Relaxed surfaces of HfO2 (Pbca)

Miller indices refer to the conventional cell with roughly a = 9.8 Å, b = 5.8 Å, c = 5.5 Å. A slab's termination, or an adsorbate's site, needn't be the most stable one. Unless it was free, the lattice is the bulk crystal's, which may come from another functional.

A (210) slab (24 Hf and 48 O atoms), relaxed in r2SCAN:
72
Lattice="5.525 0 0 0 15.1468 0 0 0 25.0457" pbc="T T F"
O 3.027 7.436 7.565
O 5.26 15.01 7.565
O 1.914 3.68 7.656
O 0.849 11.254 7.656
O 4.602 4.582 8.171
O 3.685 12.156 8.171
O 2.64 0.901 8.341
Hf 4.617 6.627 8.348
O 0.122 8.475 8.341
Hf 3.671 14.2 8.348
Hf 3.47 2.819 8.415
Hf 4.817 10.392 8.415
O 5.386 2.237 9.121
O 2.901 9.81 9.121
Hf 0.788 0.379 9.179
O 0.969 6.124 9.214
Hf 1.974 7.952 9.179
O 1.794 13.698 9.214
Hf 0.822 4.092 9.26
Hf 1.94 11.666 9.26
O 3.717 6.897 10.031
O 4.57 14.47 10.031
O 2.647 3.338 10.123
O 0.115 10.911 10.123
O 5.384 4.182 11.221
O 2.904 11.756 11.221
O 0.927 0.565 11.286
O 1.835 8.139 11.286
O 3.718 1.419 12.045
Hf 3.612 3.443 12.015
O 4.57 8.992 12.045
Hf 4.675 11.017 12.015
Hf 3.55 7.174 12.062
Hf 4.738 14.747 12.062
O 2.635 5.315 12.23
O 0.127 12.889 12.23
O 5.398 6.623 12.816
O 2.89 14.196 12.816
Hf 1.913 0.921 13.031
O 1.807 2.945 13.001
Hf 0.787 4.764 12.984
Hf 0.85 8.494 13.031
O 0.955 10.519 13.001
Hf 1.975 12.337 12.984
O 0.141 0.182 13.824
O 4.598 3.799 13.759
O 2.621 7.756 13.824
O 3.69 11.372 13.759
O 2.878 1.027 14.923
O 5.41 8.6 14.923
O 0.955 5.041 15.015
O 1.808 12.614 15.015
Hf 4.703 0.272 15.786
O 3.731 5.813 15.832
Hf 3.585 7.845 15.786
O 4.556 13.387 15.832
O 0.139 2.128 15.925
Hf 4.737 3.986 15.867
O 2.624 9.701 15.925
Hf 3.551 11.559 15.867
Hf 2.055 1.545 16.631
Hf 0.708 9.119 16.631
O 2.885 3.463 16.705
Hf 1.854 5.311 16.698
O 5.403 11.037 16.705
Hf 0.908 12.885 16.698
O 1.84 7.356 16.875
O 0.923 14.929 16.875
O 3.611 0.684 17.389
O 4.676 8.258 17.389
O 0.265 4.502 17.48
O 2.498 12.075 17.48

A (211) slab (32 Hf and 64 O atoms), relaxed in r2SCAN:
96
Lattice="7.9736 0 0 -0.3171 12.6763 0 0 0 27.3294" pbc="T T F"
O 7.019 0.036 7.631
O 0.208 2.564 7.73
O 7.699 5.577 7.879
O -0.14 9.185 8.108
O 1.508 11.724 8.29
Hf 0.72 0.751 8.423
Hf 6.858 3.882 8.38
O 5.229 2.302 8.54
O 4.94 4.938 8.622
O 4.923 8.158 8.561
Hf 1.477 9.871 8.99
Hf 5.76 0.339 9.052
Hf 3.576 3.43 9.133
O 2.389 5.072 9.061
O 2.049 7.7 9.119
Hf 3.858 6.658 9.163
O 2.383 1.772 9.414
Hf 6.402 9.15 9.43
Hf 0.638 6.178 9.495
O 5.445 11 9.538
O 7.43 0.8 10.061
O 7.621 4.293 10.127
O 7.075 7.31 10.359
O 0.218 10.041 10.535
O 2.826 10.237 10.598
O 4.438 0.227 10.759
O 3.897 3.282 11.033
O 4.097 6.667 11.124
Hf 2.871 1.362 11.429
O 5.535 9.171 11.458
Hf 4.568 10.947 11.454
O 1.206 5.784 11.626
O 1.208 12.544 11.812
O 1.161 2.464 11.98
Hf 5.953 7.265 12.096
Hf 1.428 10.477 12.109
Hf 7.684 0.937 12.158
Hf 0.043 4.16 12.164
O 6.546 2.597 12.276
O 6.175 5.199 12.451
O 6.17 11.919 12.504
Hf 2.703 6.707 12.709
O 1.757 8.511 12.746
Hf 4.853 3.668 12.841
O 3.256 10.963 13.096
O 3.831 1.82 13.172
O 3.242 4.809 13.477
O 4.446 7.43 13.609
O 7.039 7.75 13.721
O 0.269 10.371 13.853
O -0.003 0.684 14.157
O 0.255 4.218 14.233
Hf 6.632 11.512 14.489
O 1.754 6.669 14.583
Hf 0.808 8.473 14.621
O 5.314 3.261 14.826
O 5.31 9.981 14.878
O 4.939 12.583 15.053
Hf 4.118 1.567 15.171
Hf 2.083 4.703 15.221
Hf 5.531 7.915 15.233
Hf 3.468 11.02 15.165
O 2.668 0.04 15.349
O 2.303 2.636 15.517
O 2.305 9.396 15.704
Hf 0.957 1.142 15.9
Hf 6.917 4.233 15.875
O 5.95 6.009 15.871
O 7.388 8.513 16.206
O 7.588 11.899 16.296
O 7.364 2.276 16.571
O 0.685 4.943 16.731
O 3.293 5.139 16.794
O 4.41 7.871 16.97
O 3.864 10.888 17.202
O 4.372 1.704 17.268
O 6.04 4.181 17.791
Hf 2.873 9.002 17.834
O 1.445 0.732 17.915
Hf 5.083 6.03 17.9
O 1.462 7.481 18.211
Hf 7.627 8.523 18.167
Hf -0.065 11.75 18.197
Hf 6.042 2.165 18.277
Hf 2.034 5.309 18.34
O 1.122 10.108 18.269
O 6.545 10.242 18.707
O 6.573 0.202 18.789
O 6.561 7.022 18.768
Hf 3.108 1.753 18.906
Hf 4.627 11.298 18.95
O 2.003 3.456 19.039
O 3.651 5.995 19.221
O 3.786 9.603 19.45
O 3.303 12.616 19.599
O 4.783 2.467 19.699

A (310) slab (32 Hf and 64 O atoms), relaxed in r2SCAN:
96
Lattice="5.525 0 0 0 19.8669 0 0 0 28.257" pbc="T T F"
O 5.329 19.239 7.643
O 2.582 0.294 8.207
O 0.901 15.434 8.325
Hf 3.706 18.549 8.449
O 3.704 16.439 8.662
O 3.005 11.655 8.976
Hf 4.849 14.771 9.217
Hf 0.941 19.761 9.165
O 0.127 12.851 9.518
O 1.814 18.077 9.563
O 1.897 8.045 9.791
Hf 2.002 16.089 9.841
Hf 4.613 11.052 9.887
O 4.6 9.014 10.114
O 2.956 14.271 10.053
O 4.562 19.001 10.129
O 5.265 4.255 10.443
Hf 1.969 12.487 10.461
Hf 3.457 7.35 10.69
O 0.142 15.573 10.817
O 0.954 10.726 10.867
O 2.62 5.454 10.988
O 0.87 0.755 11.072
Hf 0.81 8.748 11.297
Hf 3.657 3.663 11.367
O 5.367 6.903 11.508
O 3.716 11.629 11.495
O 3.651 1.647 11.586
O 2.916 16.59 11.754
Hf 0.776 5.11 11.929
Hf 4.707 19.733 11.993
O 1.776 3.329 12.339
O 2.641 8.175 12.277
O 1.833 13.093 12.492
O 0.127 17.958 12.543
Hf 4.694 16.055 12.652
Hf 1.907 1.367 12.773
O 2.862 19.337 12.834
O 4.559 4.252 12.964
O 4.572 14.077 13.077
O 5.384 9.207 13.201
Hf 3.55 12.298 13.432
Hf 1.982 17.522 13.35
O 0.105 0.801 13.64
O 0.963 15.75 13.721
O 0.937 5.681 13.956
O 2.632 10.513 13.968
Hf 3.611 8.641 14.116
Hf 0.849 13.77 14.141
O 5.395 11.899 14.289
O 3.7 16.73 14.301
O 3.725 6.661 14.536
O 2.867 1.744 14.617
Hf 0.788 10.113 14.825
Hf 4.745 4.89 14.907
O 2.621 13.204 15.056
O 1.81 8.335 15.18
O 1.797 18.159 15.293
O 0.1 3.075 15.423
Hf 4.669 1.178 15.484
Hf 1.931 6.357 15.605
O 2.889 4.454 15.714
O 4.595 9.319 15.765
O 4.538 19.083 15.918
O 5.404 14.236 15.98
Hf 1.944 2.678 16.264
Hf 3.538 17.302 16.328
O 0.154 5.822 16.503
O 0.889 0.898 16.671
O 2.604 15.508 16.749
O 0.954 10.782 16.762
Hf 0.894 18.748 16.89
Hf 3.573 13.664 16.96
O 3.633 1.79 17.185
O 5.383 16.958 17.269
O 2.905 6.839 17.44
O 3.717 11.686 17.39
Hf 0.694 15.062 17.567
Hf 4.731 9.925 17.796
O 2.503 18.156 17.814
O 1.799 3.411 18.128
O 1.838 13.397 18.143
O 0.193 8.141 18.204
Hf 4.765 6.323 18.416
Hf 1.851 11.36 18.37
O 4.659 14.367 18.466
O 4.577 4.334 18.694
O 2.89 9.561 18.739
Hf 2.087 7.641 19.04
Hf 3.704 2.65 19.092
O 0.242 10.756 19.281
O 0.942 5.973 19.595
Hf 0.943 3.863 19.808
O 3.664 6.977 19.932
O 5.345 2.251 20.05
O 2.566 3.172 20.614

A (100) slab (16 Hf and 32 O atoms), relaxed in r2SCAN:
48
Lattice="5.525 0 0 0 5.7492 0 0 0 34.3446" pbc="T T F"
O 2.955 3.749 7.546
O 0.193 4.875 7.546
Hf 4.596 3.606 8.573
Hf 1.834 5.018 8.573
O 1.874 0.938 9.832
O 4.636 1.937 9.832
O 0.959 3.797 9.794
O 3.721 4.827 9.794
Hf 3.56 0.616 11.062
Hf 0.797 2.259 11.062
O 5.385 0.667 12.052
O 2.623 2.207 12.052
O 5.39 3.528 12.451
O 2.628 5.096 12.451
Hf 3.57 3.454 13.434
Hf 0.808 5.17 13.434
O 1.811 3.76 14.578
O 4.574 4.864 14.578
O 0.95 0.883 14.841
O 3.712 1.992 14.841
Hf 4.722 0.567 15.986
Hf 1.959 2.307 15.986
O 2.902 0.684 16.983
O 0.139 2.191 16.983
O 2.902 3.559 17.361
O 0.139 5.065 17.361
Hf 4.722 3.442 18.359
Hf 1.959 5.182 18.359
O 0.95 3.757 19.504
O 3.712 4.867 19.504
O 1.811 0.886 19.766
O 4.574 1.989 19.766
Hf 3.57 0.579 20.91
Hf 0.808 2.295 20.91
O 5.39 0.653 21.894
O 2.628 2.222 21.894
O 5.385 3.542 22.292
O 2.623 5.082 22.292
Hf 3.56 3.49 23.283
Hf 0.797 5.133 23.283
O 1.874 3.813 24.513
O 4.636 4.811 24.513
O 0.959 0.922 24.55
O 3.721 1.952 24.55
Hf 4.596 0.731 25.772
Hf 1.834 2.143 25.772
O 2.955 0.874 26.798
O 0.193 2.001 26.798
